Relaxed structures from a DFT study of the reaction O-WF5* + SiH4 → O-WHF4* + SiH3F (ligand swap with a co-reactant; following O-H* + WF6 → O-WF5* + HF; the grafted W is bonded to one O of the surface) on α-cristobalite SiO2(101) with 4.9 single silanols per nm²

They can include metastable forms and reference structures, such as a clean host or a free molecule. Learned potentials proposed many of the starting structures, and made any amorphous part.

A slab (F5H19O64Si33W), relaxed in r2SCAN+rVV10 with the first 40 atoms held:
122
Lattice="12.8567 0 0 -2.0524 12.6918 0 0 0 25" pbc="T T F"
H 7.08 2.814 6
H 3.353 5.987 6
H -0.375 9.16 6
H 8.755 12.333 6
H 1.73 0.184 6.474
H 10.859 3.357 6.474
H 7.132 6.53 6.474
H 3.405 9.703 6.474
O 5.86 1.102 7.332
O 2.133 4.275 7.332
O 11.262 7.448 7.332
O 7.535 10.621 7.332
Si 6.589 2.542 7.355
Si 2.862 5.715 7.355
Si -0.866 8.888 7.355
Si 8.264 12.061 7.355
Si 2.254 0.294 7.843
O 9.266 0.518 7.774
Si 11.383 3.467 7.843
O 5.539 3.691 7.774
Si 7.656 6.64 7.843
O 1.812 6.864 7.774
Si 3.929 9.813 7.843
O 10.942 10.037 7.774
O 0 2.816 7.898
O 9.129 5.989 7.898
O 5.402 9.162 7.898
O 1.675 12.335 7.898
Si 5.232 0.017 8.345
O 2.383 1.84 8.29
Si 1.505 3.19 8.345
O 11.512 5.013 8.29
Si 10.634 6.363 8.345
O 7.785 8.186 8.29
Si 6.907 9.536 8.345
O 4.058 11.358 8.29
O 7.806 2.577 8.414
O 4.078 5.75 8.414
O 0.351 8.923 8.414
O 9.48 12.096 8.414
Si 9.109 1.722 8.847
Si 10.775 11.236 8.849
O 10.409 2.678 8.864
Si 5.378 4.892 8.853
O 6.679 5.848 8.863
Si 1.649 8.064 8.855
O 2.952 9.021 8.865
O -0.774 12.187 8.866
O 5.247 0.637 9.837
O 1.54 3.827 9.826
O 10.672 7.018 9.816
O 6.908 10.171 9.832
O 8.944 1.143 10.346
O 5.197 4.307 10.347
O 10.527 10.656 10.333
O 1.459 7.49 10.353
O 0.159 2.119 11.248
O 9.235 5.335 11.209
Si 4.595 0.393 11.291
Si 0.901 3.558 11.279
Si 10.013 6.754 11.258
O 5.504 8.504 11.294
Si 6.292 9.913 11.298
O 1.767 11.668 11.286
O -0.142 4.741 11.627
O 8.986 7.944 11.611
O 3.591 1.6 11.652
O 5.274 11.119 11.676
Si 11.078 10.815 11.846
Si 9.475 1.371 11.859
Si 5.706 4.512 11.873
Si 1.954 7.665 11.887
O -0.313 10.155 11.946
O 10.931 0.735 12.102
O 7.185 3.899 12.081
O 3.428 7.05 12.09
O 9.587 2.933 12.234
O -1.617 12.371 12.249
Si 8.724 4.293 12.344
O 5.82 6.074 12.252
O 2.061 9.224 12.303
Si 1.191 10.584 12.348
O 5.788 0.425 12.394
Si 12.486 1.071 12.373
O 2.066 3.599 12.402
O 11.178 6.757 12.379
Si 4.964 7.436 12.399
O 7.475 9.952 12.395
Si 5.093 12.324 12.72
O 8.413 0.607 12.816
Si 3.386 2.745 12.785
O 4.676 3.718 12.834
Si -0.37 5.885 12.754
O 0.914 6.864 12.835
Si 8.775 9.064 12.766
O 10.063 10.041 12.84
O -0.159 1.731 13.845
O 8.932 4.973 13.812
O 1.28 11.293 13.802
O 5.1 8.062 13.885
H 0.731 1.665 14.216
O 3.045 2.092 14.23
H 9.83 4.917 14.17
O -0.747 5.199 14.181
O 8.429 8.353 14.184
O 4.897 11.699 14.238
H 8.761 7.462 14.336
H 5.984 8.139 14.263
H -0.294 4.386 14.424
H 3.642 1.437 14.611
H 1.543 10.758 14.557
H 6.983 2.55 14.657
H 6.266 4.792 15.236
F 5.104 0.191 15.649
F 3.119 10.288 15.686
Si 6.684 3.478 15.775
W 4.385 11.621 15.994
F 5.616 10.32 16.403
F 7.618 0.268 16.452
H 5.581 2.911 16.588
H 7.888 3.638 16.622
F 3.815 11.656 17.756

A slab (F5H19O64Si33W), relaxed in r2SCAN+rVV10 with the first 40 atoms held:
122
Lattice="12.8567 0 0 -2.0524 12.6918 0 0 0 25" pbc="T T F"
H 7.08 2.814 6
H 3.353 5.987 6
H -0.375 9.16 6
H 8.755 12.333 6
H 1.73 0.184 6.474
H 10.859 3.357 6.474
H 7.132 6.53 6.474
H 3.405 9.703 6.474
O 5.86 1.102 7.332
O 2.133 4.275 7.332
O 11.262 7.448 7.332
O 7.535 10.621 7.332
Si 6.589 2.542 7.355
Si 2.862 5.715 7.355
Si -0.866 8.888 7.355
Si 8.264 12.061 7.355
Si 2.254 0.294 7.843
O 9.266 0.518 7.774
Si 11.383 3.467 7.843
O 5.539 3.691 7.774
Si 7.656 6.64 7.843
O 1.812 6.864 7.774
Si 3.929 9.813 7.843
O 10.942 10.037 7.774
O 0 2.816 7.898
O 9.129 5.989 7.898
O 5.402 9.162 7.898
O 1.675 12.335 7.898
Si 5.232 0.017 8.345
O 2.383 1.84 8.29
Si 1.505 3.19 8.345
O 11.512 5.013 8.29
Si 10.634 6.363 8.345
O 7.785 8.186 8.29
Si 6.907 9.536 8.345
O 4.058 11.358 8.29
O 7.806 2.577 8.414
O 4.078 5.75 8.414
O 0.351 8.923 8.414
O 9.48 12.096 8.414
Si 9.108 1.722 8.846
Si 10.776 11.236 8.85
O 10.409 2.676 8.864
Si 5.378 4.892 8.854
O 6.679 5.849 8.863
Si 1.649 8.065 8.854
O 2.952 9.02 8.865
O -0.774 12.189 8.865
O 5.248 0.633 9.839
O 1.538 3.826 9.827
O 10.664 7.017 9.817
O 6.917 10.169 9.83
O 8.933 1.147 10.345
O 10.54 10.655 10.336
O 5.202 4.31 10.351
O 1.449 7.492 10.351
O 9.223 5.337 11.212
Si 4.593 0.394 11.293
O 0.151 2.126 11.255
Si 0.897 3.563 11.28
Si 10.004 6.755 11.26
O 5.499 8.507 11.29
Si 6.29 9.914 11.291
O 1.756 11.674 11.289
O 3.598 1.608 11.649
O -0.145 4.747 11.625
O 8.978 7.946 11.617
O 5.276 11.129 11.646
Si 9.463 1.378 11.857
Si 5.702 4.517 11.88
Si 1.949 7.667 11.882
Si 11.078 10.82 11.853
O -0.312 10.165 11.979
O 10.919 0.736 12.085
O 7.177 3.901 12.106
O 3.422 7.045 12.071
O 9.581 2.938 12.236
O 5.816 6.08 12.257
O 2.063 9.226 12.299
O -1.625 12.378 12.251
O 5.78 0.412 12.406
Si 12.47 1.073 12.371
O 2.06 3.601 12.404
Si 8.718 4.299 12.355
O 11.171 6.759 12.379
Si 4.952 7.44 12.392
O 7.465 9.953 12.397
Si 1.199 10.588 12.361
Si 5.093 12.316 12.71
O 8.398 0.618 12.814
Si 3.382 2.75 12.784
O 4.667 3.728 12.84
Si -0.374 5.89 12.753
O 0.909 6.87 12.833
Si 8.768 9.07 12.768
O 10.056 10.045 12.836
O 8.931 4.984 13.817
O 1.323 11.295 13.815
O -0.195 1.725 13.85
O 5.057 8.073 13.877
H 0.687 1.645 14.235
O 3.035 2.085 14.223
H 9.829 4.933 14.175
O -0.75 5.204 14.181
O 8.43 8.374 14.194
O 4.927 11.646 14.211
H 5.927 8.192 14.275
H -0.298 4.391 14.426
H 8.762 7.485 14.357
H 3.621 1.413 14.587
H 1.597 10.755 14.562
H 8.341 12.016 14.621
H 10.584 11.697 15.471
F 3.169 10.224 15.669
Si 9.17 11.939 15.848
F 5.367 0.112 15.891
W 4.56 11.422 15.989
F 5.712 9.994 16.149
F 5.897 12.601 16.461
H 11.12 0.52 16.599
H 8.687 10.821 16.692
F 4.154 11.307 17.792

A slab (F5H19O64Si33W), relaxed in r2SCAN+rVV10 with the first 40 atoms held:
122
Lattice="12.8567 0 0 -2.0524 12.6918 0 0 0 25" pbc="T T F"
H 7.08 2.814 6
H 3.353 5.987 6
H -0.375 9.16 6
H 8.755 12.333 6
H 1.73 0.184 6.474
H 10.859 3.357 6.474
H 7.132 6.53 6.474
H 3.405 9.703 6.474
O 5.86 1.102 7.332
O 2.133 4.275 7.332
O 11.262 7.448 7.332
O 7.535 10.621 7.332
Si 6.589 2.542 7.355
Si 2.862 5.715 7.355
Si -0.866 8.888 7.355
Si 8.264 12.061 7.355
Si 2.254 0.294 7.843
O 9.266 0.518 7.774
Si 11.383 3.467 7.843
O 5.539 3.691 7.774
Si 7.656 6.64 7.843
O 1.812 6.864 7.774
Si 3.929 9.813 7.843
O 10.942 10.037 7.774
O 0 2.816 7.898
O 9.129 5.989 7.898
O 5.402 9.162 7.898
O 1.675 12.335 7.898
Si 5.232 0.017 8.345
O 2.383 1.84 8.29
Si 1.505 3.19 8.345
O 11.512 5.013 8.29
Si 10.634 6.363 8.345
O 7.785 8.186 8.29
Si 6.907 9.536 8.345
O 4.058 11.358 8.29
O 7.806 2.577 8.414
O 4.078 5.75 8.414
O 0.351 8.923 8.414
O 9.48 12.096 8.414
Si 9.109 1.722 8.846
Si 10.775 11.236 8.85
O 10.408 2.678 8.864
Si 5.378 4.892 8.854
O 6.679 5.849 8.863
Si 1.649 8.065 8.855
O 2.952 9.021 8.864
O -0.774 12.188 8.866
O 5.246 0.637 9.837
O 1.54 3.828 9.826
O 10.664 7.019 9.817
O 6.911 10.173 9.829
O 8.944 1.143 10.346
O 5.207 4.3 10.347
O 10.529 10.659 10.335
O 1.455 7.494 10.354
O 0.142 2.129 11.244
O 9.21 5.35 11.209
Si 4.588 0.401 11.289
Si 0.891 3.564 11.275
Si 10 6.763 11.258
O 5.488 8.523 11.294
Si 6.285 9.926 11.292
O 1.755 11.678 11.286
O 3.589 1.613 11.644
O -0.15 4.75 11.616
O 8.981 7.959 11.615
O 5.274 11.143 11.653
Si 9.466 1.383 11.86
Si 5.699 4.521 11.877
Si 1.945 7.673 11.889
Si 11.071 10.826 11.851
O -0.32 10.167 11.964
O 10.919 0.744 12.116
O 7.174 3.907 12.121
O 3.419 7.058 12.095
O 9.581 2.947 12.222
O 5.812 6.09 12.227
O -1.627 12.383 12.248
O 2.052 9.233 12.305
O 5.775 0.428 12.401
Si 12.476 1.083 12.375
O 2.051 3.602 12.402
Si 8.717 4.306 12.351
O 11.166 6.76 12.378
Si 4.955 7.448 12.395
O 7.464 9.966 12.393
Si 1.187 10.595 12.354
Si -0.379 5.889 12.747
Si 5.087 12.333 12.713
O 8.395 0.631 12.819
Si 3.376 2.755 12.78
O 4.658 3.737 12.834
O 0.902 6.871 12.834
Si 8.764 9.079 12.769
O 10.052 10.056 12.843
O -0.16 1.747 13.843
O 8.951 4.984 13.814
O 1.29 11.307 13.806
O 5.092 8.068 13.883
H 0.732 1.681 14.209
O 3.036 2.09 14.221
H 9.855 4.942 14.157
O -0.755 5.192 14.171
O 8.403 8.38 14.188
O 4.905 11.679 14.22
H 5.977 8.171 14.255
H -0.322 4.362 14.394
H 8.752 7.503 14.379
H 3.625 1.422 14.588
H 1.564 10.775 14.559
H 6.141 5.3 14.914
F 5.221 0.196 15.735
F 3.116 10.292 15.676
W 4.452 11.555 15.99
H 7.475 3.717 16.183
Si 6.848 5.058 16.192
F 5.632 10.18 16.302
H 7.885 6.101 16.387
F 7.768 0.117 16.454
H 5.875 5.141 17.308
F 3.943 11.544 17.77

A slab (F5H19O64Si33W), relaxed in r2SCAN+rVV10 with the first 40 atoms held:
122
Lattice="12.8567 0 0 -2.0524 12.6918 0 0 0 25" pbc="T T F"
H 7.08 2.814 6
H 3.353 5.987 6
H -0.375 9.16 6
H 8.755 12.333 6
H 1.73 0.184 6.474
H 10.859 3.357 6.474
H 7.132 6.53 6.474
H 3.405 9.703 6.474
O 5.86 1.102 7.332
O 2.133 4.275 7.332
O 11.262 7.448 7.332
O 7.535 10.621 7.332
Si 6.589 2.542 7.355
Si 2.862 5.715 7.355
Si -0.866 8.888 7.355
Si 8.264 12.061 7.355
Si 2.254 0.294 7.843
O 9.266 0.518 7.774
Si 11.383 3.467 7.843
O 5.539 3.691 7.774
Si 7.656 6.64 7.843
O 1.812 6.864 7.774
Si 3.929 9.813 7.843
O 10.942 10.037 7.774
O 0 2.816 7.898
O 9.129 5.989 7.898
O 5.402 9.162 7.898
O 1.675 12.335 7.898
Si 5.232 0.017 8.345
O 2.383 1.84 8.29
Si 1.505 3.19 8.345
O 11.512 5.013 8.29
Si 10.634 6.363 8.345
O 7.785 8.186 8.29
Si 6.907 9.536 8.345
O 4.058 11.358 8.29
O 7.806 2.577 8.414
O 4.078 5.75 8.414
O 0.351 8.923 8.414
O 9.48 12.096 8.414
Si 9.109 1.721 8.846
Si 10.775 11.236 8.849
O 10.408 2.678 8.864
Si 5.378 4.892 8.853
O 6.68 5.848 8.863
Si 1.649 8.064 8.855
O 2.952 9.021 8.864
O -0.774 12.187 8.866
O 5.248 0.638 9.837
O 1.541 3.827 9.827
O 10.67 7.017 9.817
O 6.908 10.173 9.831
O 8.945 1.138 10.344
O 5.198 4.309 10.348
O 10.527 10.654 10.332
O 1.459 7.49 10.353
O 0.155 2.124 11.249
O 9.233 5.339 11.215
Si 4.596 0.395 11.29
Si 0.902 3.56 11.28
Si 10.014 6.756 11.262
O 5.511 8.504 11.297
Si 6.294 9.915 11.297
O 1.768 11.67 11.286
O -0.139 4.745 11.628
O 8.992 7.95 11.62
O 3.595 1.603 11.652
O 5.273 11.118 11.678
Si 11.083 10.817 11.842
Si 9.477 1.369 11.856
Si 5.708 4.513 11.874
Si 1.958 7.666 11.885
O -0.309 10.154 11.942
O 10.933 0.731 12.101
O 7.186 3.898 12.08
O 3.432 7.05 12.087
O 9.59 2.932 12.222
O -1.61 12.374 12.24
Si 8.725 4.29 12.344
O 5.823 6.075 12.254
O 2.066 9.225 12.3
Si 1.194 10.584 12.346
O 5.789 0.425 12.395
Si 12.487 1.071 12.372
O 2.065 3.597 12.404
O 11.181 6.758 12.382
Si 4.967 7.437 12.4
O 7.479 9.961 12.391
Si 5.094 12.326 12.72
O 8.415 0.608 12.815
Si 3.388 2.747 12.786
O 4.676 3.722 12.835
Si -0.365 5.888 12.755
O 0.919 6.867 12.835
Si 8.779 9.075 12.768
O 10.069 10.048 12.841
O -0.158 1.722 13.846
O 8.935 4.954 13.818
O 1.28 11.29 13.801
O 5.095 8.066 13.886
H 0.732 1.654 14.217
O 3.052 2.092 14.231
H 9.834 4.902 14.173
O -0.74 5.204 14.184
O 8.421 8.38 14.191
O 4.9 11.702 14.241
H 5.977 8.164 14.262
H -0.274 4.403 14.44
H 8.792 7.513 14.381
H 3.655 1.445 14.614
H 6.977 2.56 14.646
H 1.543 10.754 14.556
H 6.263 4.802 15.229
F 5.11 0.208 15.642
F 3.114 10.303 15.691
Si 6.682 3.486 15.765
W 4.384 11.632 15.995
F 5.605 10.324 16.411
F 7.625 0.272 16.453
H 5.581 2.917 16.58
H 7.889 3.643 16.61
F 3.809 11.676 17.756

A slab (F5H15O64Si32W), relaxed in r2SCAN+rVV10 with the first 40 atoms held:
117
Lattice="12.8567 0 0 -2.0524 12.6918 0 0 0 25" pbc="T T F"
H 7.08 2.814 6
H 3.353 5.987 6
H -0.375 9.16 6
H 8.755 12.333 6
H 1.73 0.184 6.474
H 10.859 3.357 6.474
H 7.132 6.53 6.474
H 3.405 9.703 6.474
O 5.86 1.102 7.332
O 2.133 4.275 7.332
O 11.262 7.448 7.332
O 7.535 10.621 7.332
Si 6.589 2.542 7.355
Si 2.862 5.715 7.355
Si -0.866 8.888 7.355
Si 8.264 12.061 7.355
Si 2.254 0.294 7.843
O 9.266 0.518 7.774
Si 11.383 3.467 7.843
O 5.539 3.691 7.774
Si 7.656 6.64 7.843
O 1.812 6.864 7.774
Si 3.929 9.813 7.843
O 10.942 10.037 7.774
O 0 2.816 7.898
O 9.129 5.989 7.898
O 5.402 9.162 7.898
O 1.675 12.335 7.898
Si 5.232 0.017 8.345
O 2.383 1.84 8.29
Si 1.505 3.19 8.345
O 11.512 5.013 8.29
Si 10.634 6.363 8.345
O 7.785 8.186 8.29
Si 6.907 9.536 8.345
O 4.058 11.358 8.29
O 7.806 2.577 8.414
O 4.078 5.75 8.414
O 0.351 8.923 8.414
O 9.48 12.096 8.414
Si 9.109 1.722 8.847
Si 10.775 11.236 8.849
O 10.409 2.678 8.864
Si 5.378 4.892 8.854
O 6.679 5.849 8.862
Si 1.649 8.065 8.855
O 2.952 9.021 8.864
O -0.774 12.188 8.866
O 5.247 0.638 9.836
O 1.538 3.828 9.826
O 10.668 7.015 9.817
O 6.91 10.172 9.83
O 8.945 1.144 10.347
O 10.528 10.654 10.333
O 5.203 4.308 10.35
O 1.457 7.492 10.353
O 9.217 5.344 11.213
Si 4.589 0.399 11.288
O 0.144 2.13 11.251
Si 0.894 3.565 11.279
Si 10.004 6.758 11.259
O 5.502 8.509 11.294
Si 6.29 9.918 11.294
O 1.756 11.677 11.281
O 3.592 1.611 11.645
O -0.145 4.752 11.623
O 8.984 7.956 11.61
O 5.273 11.127 11.664
Si 11.075 10.821 11.846
Si 9.469 1.379 11.862
Si 5.701 4.517 11.88
Si 1.951 7.673 11.886
O -0.316 10.161 11.956
O 10.923 0.74 12.114
O 7.176 3.9 12.107
O 3.425 7.056 12.09
O 9.581 2.942 12.231
O -1.621 12.379 12.239
O 5.815 6.08 12.254
O 2.06 9.233 12.299
Si 1.19 10.592 12.348
O 5.779 0.423 12.396
Si 12.48 1.077 12.376
O 2.057 3.602 12.403
Si 8.717 4.301 12.354
O 11.169 6.76 12.381
Si 4.959 7.443 12.399
O 7.47 9.961 12.394
Si 5.088 12.326 12.714
O 8.4 0.619 12.817
Si 3.379 2.751 12.783
O 4.665 3.729 12.839
Si -0.374 5.894 12.752
O 0.908 6.875 12.833
Si 8.771 9.074 12.765
O 10.058 10.052 12.841
O -0.155 1.728 13.849
O 8.932 4.981 13.818
O 1.288 11.304 13.8
O 5.089 8.073 13.884
H 0.74 1.665 14.21
O 3.034 2.085 14.221
H 9.83 4.927 14.175
O -0.746 5.208 14.181
O 8.421 8.365 14.182
O 4.899 11.686 14.227
H 8.767 7.481 14.346
H 5.972 8.176 14.259
H -0.278 4.408 14.437
H 3.633 1.43 14.597
H 1.556 10.772 14.556
F 5.186 0.25 15.669
F 3.098 10.342 15.711
W 4.42 11.626 15.994
F 7.723 0.214 16.425
F 5.602 10.272 16.378
F 3.882 11.687 17.764

A slab (F4H16O64Si32W), relaxed in r2SCAN+rVV10 with the first 40 atoms held:
117
Lattice="12.8567 0 0 -2.0524 12.6918 0 0 0 25" pbc="T T F"
H 7.08 2.814 6
H 3.353 5.987 6
H -0.375 9.16 6
H 8.755 12.333 6
H 1.73 0.184 6.474
H 10.859 3.357 6.474
H 7.132 6.53 6.474
H 3.405 9.703 6.474
O 5.86 1.102 7.332
O 2.133 4.275 7.332
O 11.262 7.448 7.332
O 7.535 10.621 7.332
Si 6.589 2.542 7.355
Si 2.862 5.715 7.355
Si -0.866 8.888 7.355
Si 8.264 12.061 7.355
Si 2.254 0.294 7.843
O 9.266 0.518 7.774
Si 11.383 3.467 7.843
O 5.539 3.691 7.774
Si 7.656 6.64 7.843
O 1.812 6.864 7.774
Si 3.929 9.813 7.843
O 10.942 10.037 7.774
O 0 2.816 7.898
O 9.129 5.989 7.898
O 5.402 9.162 7.898
O 1.675 12.335 7.898
Si 5.232 0.017 8.345
O 2.383 1.84 8.29
Si 1.505 3.19 8.345
O 11.512 5.013 8.29
Si 10.634 6.363 8.345
O 7.785 8.186 8.29
Si 6.907 9.536 8.345
O 4.058 11.358 8.29
O 7.806 2.577 8.414
O 4.078 5.75 8.414
O 0.351 8.923 8.414
O 9.48 12.096 8.414
Si 9.107 1.72 8.854
O 10.408 2.675 8.864
Si 5.378 4.895 8.857
O 6.681 5.848 8.863
Si 1.653 8.064 8.857
O 2.951 9.024 8.862
Si 10.774 11.237 8.851
O -0.776 12.188 8.864
O 5.258 0.643 9.834
O 1.51 3.826 9.829
O 10.665 7.011 9.817
O 6.936 10.178 9.818
O 10.516 10.665 10.337
O 8.92 1.158 10.359
O 5.188 4.359 10.372
O 1.506 7.476 10.357
O 9.165 5.378 11.226
Si 9.961 6.79 11.244
Si 6.241 9.966 11.247
O 1.609 11.788 11.237
Si 4.549 0.445 11.267
O 0.041 2.206 11.282
Si 0.837 3.618 11.278
O 5.412 8.573 11.252
O 8.947 8.012 11.533
O 5.238 11.202 11.519
O 3.611 1.718 11.578
O -0.159 4.849 11.601
Si 9.375 1.394 11.898
Si 5.637 4.592 11.914
Si 1.909 7.77 11.903
Si 10.998 10.871 11.868
O -0.396 10.229 12.048
O 10.837 0.788 12.181
O 7.107 3.992 12.18
O 1.996 9.355 12.169
O -1.715 12.437 12.232
O 9.471 2.962 12.261
O 5.742 6.164 12.287
O 3.377 7.202 12.274
Si 1.121 10.696 12.337
O 5.695 0.385 12.42
Si 12.395 1.138 12.404
O 2 3.644 12.404
Si 8.663 4.352 12.384
O 11.102 6.811 12.388
Si 4.933 7.55 12.417
O 7.384 9.973 12.384
Si -0.415 5.975 12.743
Si 8.7 9.092 12.721
Si 5.014 12.279 12.697
O 8.296 0.616 12.831
Si 3.332 2.796 12.755
O 0.835 6.998 12.832
O 9.961 10.095 12.841
O 4.58 3.822 12.864
O 8.92 5.052 13.833
O 1.293 11.419 13.777
O -0.208 1.773 13.878
O 5.316 8.26 13.866
O 2.99 2.034 14.149
H 6.267 8.209 14.093
O 8.322 8.288 14.085
O 4.846 11.412 14.081
H 0.7 1.733 14.207
H 9.824 4.996 14.176
O -0.772 5.268 14.165
H 8.701 7.411 14.22
H 3.396 1.174 14.314
H -0.279 4.487 14.43
H 1.686 10.937 14.516
F 3.059 9.285 14.676
F 6.431 9.989 15.441
W 4.576 10.149 15.412
F 3.119 11.208 15.999
F 4.576 8.702 16.559
H 5.008 10.972 16.811

A slab (F4H16O64Si32W), relaxed in r2SCAN+rVV10 with the first 40 atoms held:
117
Lattice="12.8567 0 0 -2.0524 12.6918 0 0 0 25" pbc="T T F"
H 7.08 2.814 6
H 3.353 5.987 6
H -0.375 9.16 6
H 8.755 12.333 6
H 1.73 0.184 6.474
H 10.859 3.357 6.474
H 7.132 6.53 6.474
H 3.405 9.703 6.474
O 5.86 1.102 7.332
O 2.133 4.275 7.332
O 11.262 7.448 7.332
O 7.535 10.621 7.332
Si 6.589 2.542 7.355
Si 2.862 5.715 7.355
Si -0.866 8.888 7.355
Si 8.264 12.061 7.355
Si 2.254 0.294 7.843
O 9.266 0.518 7.774
Si 11.383 3.467 7.843
O 5.539 3.691 7.774
Si 7.656 6.64 7.843
O 1.812 6.864 7.774
Si 3.929 9.813 7.843
O 10.942 10.037 7.774
O 0 2.816 7.898
O 9.129 5.989 7.898
O 5.402 9.162 7.898
O 1.675 12.335 7.898
Si 5.232 0.017 8.345
O 2.383 1.84 8.29
Si 1.505 3.19 8.345
O 11.512 5.013 8.29
Si 10.634 6.363 8.345
O 7.785 8.186 8.29
Si 6.907 9.536 8.345
O 4.058 11.358 8.29
O 7.806 2.577 8.414
O 4.078 5.75 8.414
O 0.351 8.923 8.414
O 9.48 12.096 8.414
Si 9.109 1.722 8.848
Si 10.775 11.236 8.849
O 10.409 2.677 8.864
Si 5.378 4.892 8.854
O 6.679 5.849 8.863
Si 1.649 8.065 8.855
O 2.953 9.021 8.864
O -0.774 12.187 8.866
O 5.246 0.64 9.835
O 1.54 3.826 9.827
O 10.67 7.016 9.817
O 6.913 10.171 9.831
O 10.523 10.654 10.332
O 8.944 1.148 10.35
O 5.201 4.311 10.351
O 1.457 7.496 10.355
O 0.147 2.124 11.248
O 9.218 5.34 11.207
Si 4.589 0.397 11.286
Si 0.896 3.56 11.279
Si 10.004 6.754 11.257
O 5.497 8.51 11.292
Si 6.289 9.917 11.293
O 1.762 11.671 11.278
O 3.589 1.607 11.646
O -0.145 4.746 11.622
O 8.982 7.951 11.606
O 5.275 11.13 11.657
Si 11.071 10.817 11.845
Si 9.467 1.381 11.866
Si 5.697 4.518 11.881
Si 1.945 7.675 11.891
O -0.32 10.158 11.949
O 10.922 0.745 12.117
O 7.174 3.906 12.109
O 3.419 7.061 12.099
O 9.576 2.943 12.24
O -1.627 12.374 12.243
O 5.808 6.082 12.259
O 2.051 9.233 12.311
Si 1.183 10.595 12.348
O 5.784 0.428 12.389
Si 12.48 1.076 12.376
O 2.056 3.595 12.406
Si 8.714 4.305 12.353
O 11.167 6.754 12.38
Si 4.955 7.446 12.401
O 7.467 9.955 12.395
Si 5.089 12.328 12.708
O 8.402 0.617 12.822
Si 3.379 2.745 12.787
O 4.663 3.727 12.838
Si -0.377 5.887 12.751
O 0.903 6.872 12.834
Si 8.769 9.066 12.763
O 10.055 10.045 12.84
O -0.152 1.731 13.848
O 8.931 4.996 13.813
O 1.274 11.331 13.785
O 5.094 8.084 13.884
H 0.742 1.665 14.21
O 3.041 2.078 14.225
H 9.83 4.944 14.168
O -0.75 5.196 14.177
H 5.983 8.185 14.247
O 8.42 8.349 14.177
O 4.881 11.657 14.21
H 8.741 7.452 14.319
H -0.301 4.379 14.415
H 3.642 1.425 14.603
H 1.455 10.831 14.586
F 5.096 0.193 15.604
F 2.788 10.447 15.946
W 4.328 11.553 15.942
H 7.257 0.291 16.252
F 5.711 10.399 16.281
F 4.125 11.68 17.78
